Relaxed structures: P63/mmc MgMoN2(10-10) on Fddd Ag2SO4(001)

2 cells of MgMoN2(10-10) on 2 of Ag2SO4(001), with [1-210] along [100]; the film is strained by −0.7% and −3.3% in the plane and +0.9% along its normal. The learned potential PET-MAD placed the film on the substrate, for up to three pairs of terminations. DFT then relaxed up to 6 Å on each side of the interface, with the rest of the substrate held and the rest of the film rigid, and the same atoms of each slab alone.

The interface (24 Ag, 36 Mg, 36 Mo, 72 N, 48 O and 12 S atoms), relaxed in r2SCAN+rVV10:
228
Lattice="5.7743 0 0 0 10.1552 0 0 0 56" pbc="T T F"
O 2.289 1.649 6.813
O 0.593 3.422 6.814
O 5.176 6.727 6.813
O 3.48 8.5 6.814
S 1.444 2.54 7.643
S 4.332 7.617 7.643
Ag 4.267 0.809 7.742
Ag 4.402 4.308 7.736
Ag 1.38 5.886 7.742
Ag 1.515 9.386 7.736
O 0.577 1.674 8.517
O 2.321 3.407 8.505
O 3.464 6.751 8.517
O 5.208 8.484 8.505
O 3.74 0.867 10.105
O 4.92 4.212 10.104
O 0.853 5.945 10.105
O 2.033 9.289 10.104
Ag 0.043 1.814 10.888
Ag 2.838 3.274 10.881
Ag 2.93 6.892 10.888
Ag 5.726 8.352 10.881
S 2.887 0 10.957
S 0 5.078 10.957
O 2.043 0.868 11.818
O 0.844 4.21 11.818
O 4.93 5.945 11.818
O 3.731 9.287 11.818
O 5.175 1.671 13.255
O 3.487 3.407 13.255
O 2.288 6.749 13.255
O 0.6 8.484 13.255
Ag 1.444 0.698 14.114
S 4.331 2.539 14.114
Ag 1.444 4.38 14.114
Ag 4.331 5.776 14.114
S 1.444 7.616 14.114
Ag 4.331 9.457 14.114
O 3.487 1.671 14.972
O 5.175 3.407 14.972
O 0.6 6.749 14.972
O 2.288 8.484 14.972
O 0.844 0.868 16.409
O 2.043 4.21 16.409
O 3.731 5.945 16.409
O 4.93 9.287 16.409
S 0 0 17.268
Ag 2.887 1.841 17.268
Ag 0 3.237 17.268
S 2.887 5.078 17.268
Ag 0 6.918 17.268
Ag 2.887 8.314 17.268
O 4.93 0.868 18.126
O 3.731 4.21 18.126
O 2.043 5.945 18.126
O 0.844 9.287 18.126
O 2.421 1.989 19.618
O 0.398 3.36 19.558
O 5.271 6.61 19.601
O 3.559 8.352 19.646
Ag 4.613 0.804 20.361
S 1.446 2.75 20.421
S 4.457 7.511 20.466
Ag 4.345 4.219 20.629
Ag 1.519 6.179 20.631
Ag 1.544 9.493 20.577
O 2.109 3.867 21.166
O 5.362 8.373 21.275
O 0.788 1.813 21.378
O 3.666 6.645 21.405
O 3.278 0.073 22.059
O 3.537 2.32 22.957
S 3.404 0.901 23.279
O 5.517 4.689 23.422
Ag 0.553 8.24 23.44
Ag 2.774 4.636 23.497
Ag 0.543 2.231 23.644
Ag 3.186 7.605 23.654
O 4.628 0.464 24.023
O 2.192 0.677 24.131
S 5.621 4.724 24.897
O 1.244 5.112 25.295
O 5.296 3.369 25.438
O 4.647 5.703 25.424
Mo 1.947 9.27 25.717
Mo 4.787 9.258 25.759
N 0.477 0.388 26.469
N 3.382 0.386 26.545
N 0.481 8.037 26.527
N 3.354 8.029 26.549
Mg 4.844 1.953 27.019
Mg 1.877 6.456 26.991
Mg 4.785 6.63 27.24
Mg 1.93 1.725 27.312
N 0.496 2.946 28.223
N 3.378 2.948 28.189
N 0.461 5.471 28.22
N 3.33 5.473 28.205
Mo 0.482 9.292 28.196
Mo 3.369 9.29 28.215
N 1.923 0.4 29.03
N 4.816 0.381 29.03
Mo 1.921 4.213 28.967
Mo 4.809 4.213 28.964
N 4.811 8.029 29.029
N 1.919 8.057 29.042
Mg 0.469 1.677 29.834
Mg 3.385 1.681 29.82
Mg 0.487 6.753 29.822
Mg 3.35 6.75 29.817
N 1.925 2.963 30.707
N 4.809 2.965 30.707
N 1.922 5.467 30.707
N 4.807 5.468 30.702
Mo 1.923 9.301 30.715
Mo 4.812 9.289 30.712
Mo 0.479 4.216 31.543
Mo 3.366 4.217 31.543
N 0.478 0.405 31.558
N 3.37 0.404 31.555
N 0.482 8.03 31.556
N 3.366 8.03 31.555
Mg 1.922 1.678 32.392
Mg 4.809 1.678 32.392
Mg 1.924 6.757 32.39
Mg 4.811 6.757 32.39
N 0.479 2.953 33.241
N 3.366 2.953 33.241
N 0.481 5.481 33.238
N 3.368 5.481 33.238
Mo 0.48 9.295 33.236
Mo 3.367 9.295 33.236
N 1.923 0.403 34.082
N 4.81 0.403 34.082
Mo 1.923 4.217 34.084
Mo 4.81 4.217 34.084
N 1.924 8.031 34.08
N 4.811 8.031 34.08
Mg 0.479 1.678 34.931
Mg 3.366 1.678 34.931
Mg 0.481 6.757 34.929
Mg 3.368 6.757 34.929
N 1.922 2.953 35.78
N 4.809 2.953 35.78
N 1.924 5.481 35.777
N 4.812 5.481 35.777
Mo 1.923 9.295 35.775
Mo 4.811 9.295 35.775
N 0.479 0.403 36.621
N 3.366 0.403 36.621
Mo 0.48 4.217 36.623
Mo 3.367 4.217 36.623
N 0.48 8.031 36.619
N 3.367 8.031 36.619
Mg 1.922 1.678 37.47
Mg 4.809 1.678 37.47
Mg 1.924 6.757 37.468
Mg 4.811 6.757 37.468
N 0.479 2.953 38.319
N 3.366 2.953 38.319
N 0.481 5.481 38.316
N 3.368 5.481 38.316
Mo 0.48 9.295 38.314
Mo 3.367 9.295 38.314
N 1.923 0.403 39.16
N 4.81 0.403 39.16
Mo 1.923 4.217 39.162
Mo 4.81 4.217 39.162
N 1.924 8.031 39.158
N 4.811 8.031 39.158
Mg 0.479 1.678 40.009
Mg 3.366 1.678 40.009
Mg 0.481 6.757 40.007
Mg 3.368 6.757 40.007
N 1.922 2.953 40.858
N 4.809 2.953 40.858
N 1.924 5.481 40.855
N 4.812 5.481 40.855
Mo 1.923 9.295 40.853
Mo 4.811 9.295 40.853
N 0.479 0.403 41.699
N 3.366 0.403 41.699
Mo 0.48 4.217 41.701
Mo 3.367 4.217 41.701
N 0.48 8.031 41.697
N 3.367 8.031 41.697
Mg 1.922 1.678 42.548
Mg 4.809 1.678 42.548
Mg 1.924 6.757 42.546
Mg 4.811 6.757 42.546
N 0.479 2.953 43.397
N 3.366 2.953 43.397
N 0.481 5.481 43.394
N 3.368 5.481 43.394
Mo 0.48 9.295 43.392
Mo 3.367 9.295 43.392
N 1.924 0.388 44.225
N 4.811 0.388 44.225
Mo 1.924 4.217 44.227
Mo 4.811 4.217 44.227
N 1.925 8.047 44.222
N 4.812 8.047 44.222
Mg 0.479 1.664 45.081
Mg 3.367 1.664 45.081
Mg 0.48 6.771 45.08
Mg 3.368 6.771 45.08
N 1.922 2.958 45.91
N 4.809 2.958 45.91
N 1.923 5.476 45.911
N 4.81 5.476 45.911
Mo 1.927 9.295 45.966
Mo 4.814 9.295 45.966
N 0.478 0.402 46.749
N 3.366 0.402 46.749
Mo 0.479 4.217 46.728
Mo 3.366 4.217 46.728
N 0.479 8.031 46.748
N 3.366 8.031 46.748
Mg 1.922 1.602 47.63
Mg 4.809 1.602 47.63
Mg 1.923 6.833 47.63
Mg 4.81 6.833 47.63
N 0.477 2.918 48.479
N 3.365 2.918 48.479
N 0.478 5.513 48.475
N 3.365 5.513 48.475
Mo 1.919 4.216 49.107
Mo 4.806 4.216 49.107

The strained slab of P63/mmc MgMoN2(10-10) alone (36 Mg, 36 Mo and 72 N atoms), relaxed in r2SCAN+rVV10:
144
Lattice="5.7743 0 0 0 10.1552 0 0 0 38.4" pbc="T T F"
Mo 1.975 9.356 7.492
Mo 4.862 9.356 7.492
N 0.531 0.476 8.201
N 3.418 0.476 8.201
N 0.531 8.081 8.201
N 3.418 8.081 8.201
Mg 1.975 1.801 9.038
Mg 4.862 1.801 9.038
Mg 1.975 6.755 9.038
Mg 4.862 6.755 9.038
N 0.531 3.002 9.917
N 3.418 3.002 9.917
N 0.531 5.554 9.917
N 3.418 5.554 9.917
Mo 0.531 9.356 9.919
Mo 3.418 9.356 9.919
N 1.975 0.45 10.748
N 4.862 0.45 10.748
Mo 1.975 4.278 10.689
Mo 4.862 4.278 10.689
N 1.975 8.106 10.748
N 4.862 8.106 10.748
Mg 0.531 1.751 11.578
Mg 3.418 1.751 11.578
Mg 0.531 6.805 11.578
Mg 3.418 6.805 11.578
N 1.975 3.023 12.424
N 4.862 3.023 12.424
N 1.975 5.533 12.424
N 4.862 5.533 12.424
Mo 1.975 9.356 12.435
Mo 4.862 9.356 12.435
N 0.531 0.465 13.275
N 3.418 0.465 13.275
Mo 0.531 4.278 13.267
Mo 3.418 4.278 13.267
N 0.531 8.092 13.275
N 3.419 8.092 13.275
Mg 1.974 1.739 14.118
Mg 4.861 1.739 14.118
Mg 1.976 6.817 14.116
Mg 4.863 6.817 14.116
N 0.53 3.014 14.967
N 3.417 3.014 14.967
N 0.532 5.542 14.964
N 3.42 5.542 14.964
Mo 0.531 9.356 14.962
Mo 3.418 9.356 14.962
N 1.974 0.464 15.808
N 4.862 0.464 15.808
Mo 1.975 4.278 15.81
Mo 4.862 4.278 15.81
N 1.975 8.092 15.806
N 4.862 8.092 15.806
Mg 0.53 1.739 16.657
Mg 3.417 1.739 16.657
Mg 0.532 6.817 16.655
Mg 3.419 6.817 16.655
N 1.974 3.014 17.506
N 4.861 3.014 17.506
N 1.976 5.542 17.503
N 4.863 5.542 17.503
Mo 1.975 9.356 17.501
Mo 4.862 9.356 17.501
N 0.531 0.464 18.347
N 3.418 0.464 18.347
Mo 0.531 4.278 18.349
Mo 3.418 4.278 18.349
N 0.532 8.092 18.345
N 3.419 8.092 18.345
Mg 1.974 1.739 19.196
Mg 4.861 1.739 19.196
Mg 1.976 6.817 19.194
Mg 4.863 6.817 19.194
N 0.53 3.014 20.045
N 3.417 3.014 20.045
N 0.532 5.542 20.042
N 3.42 5.542 20.042
Mo 0.531 9.356 20.04
Mo 3.418 9.356 20.04
N 1.974 0.464 20.886
N 4.862 0.464 20.886
Mo 1.975 4.278 20.888
Mo 4.862 4.278 20.888
N 1.975 8.092 20.884
N 4.862 8.092 20.884
Mg 0.53 1.739 21.735
Mg 3.417 1.739 21.735
Mg 0.532 6.817 21.733
Mg 3.419 6.817 21.733
N 1.974 3.014 22.584
N 4.861 3.014 22.584
N 1.976 5.542 22.581
N 4.863 5.542 22.581
Mo 1.975 9.356 22.579
Mo 4.862 9.356 22.579
N 0.531 0.464 23.425
N 3.418 0.464 23.425
Mo 0.531 4.278 23.427
Mo 3.418 4.278 23.427
N 0.532 8.092 23.423
N 3.419 8.092 23.423
Mg 1.974 1.739 24.274
Mg 4.861 1.739 24.274
Mg 1.976 6.817 24.272
Mg 4.863 6.817 24.272
N 0.53 3.014 25.123
N 3.417 3.014 25.123
N 0.532 5.542 25.12
N 3.42 5.542 25.12
Mo 0.531 9.356 25.118
Mo 3.418 9.356 25.118
N 1.976 8.108 25.948
N 4.863 8.108 25.948
N 1.975 0.449 25.951
N 4.863 0.449 25.951
Mo 1.976 4.278 25.953
Mo 4.863 4.278 25.953
Mg 0.531 1.725 26.807
Mg 3.418 1.725 26.807
Mg 0.532 6.832 26.806
Mg 3.419 6.832 26.806
N 1.974 3.019 27.637
N 4.861 3.019 27.637
N 1.974 5.537 27.637
N 4.862 5.537 27.637
Mo 1.978 9.356 27.692
Mo 4.865 9.356 27.692
N 0.53 0.463 28.475
N 3.417 0.463 28.475
Mo 0.531 4.278 28.454
Mo 3.418 4.278 28.454
N 0.53 8.092 28.474
N 3.417 8.092 28.474
Mg 1.974 1.663 29.356
Mg 4.861 1.663 29.356
Mg 1.974 6.894 29.356
Mg 4.861 6.894 29.356
N 0.529 2.979 30.205
N 3.416 2.979 30.205
N 0.53 5.574 30.201
N 3.417 5.574 30.201
Mo 1.97 4.277 30.833
Mo 4.858 4.277 30.833
